Relaxed crystal structures

Al2SiS (I-42d), relaxed in r2SCAN+rVV10:
{"group": "I-42d", "cell": {"a": 5.533, "c": 11.241}, "sites": [["Al", "8d", 0.2476, 0.25, 0.125], ["Si", "4a", 0, 0, 0], ["S", "4b", 0, 0, 0.5]]}
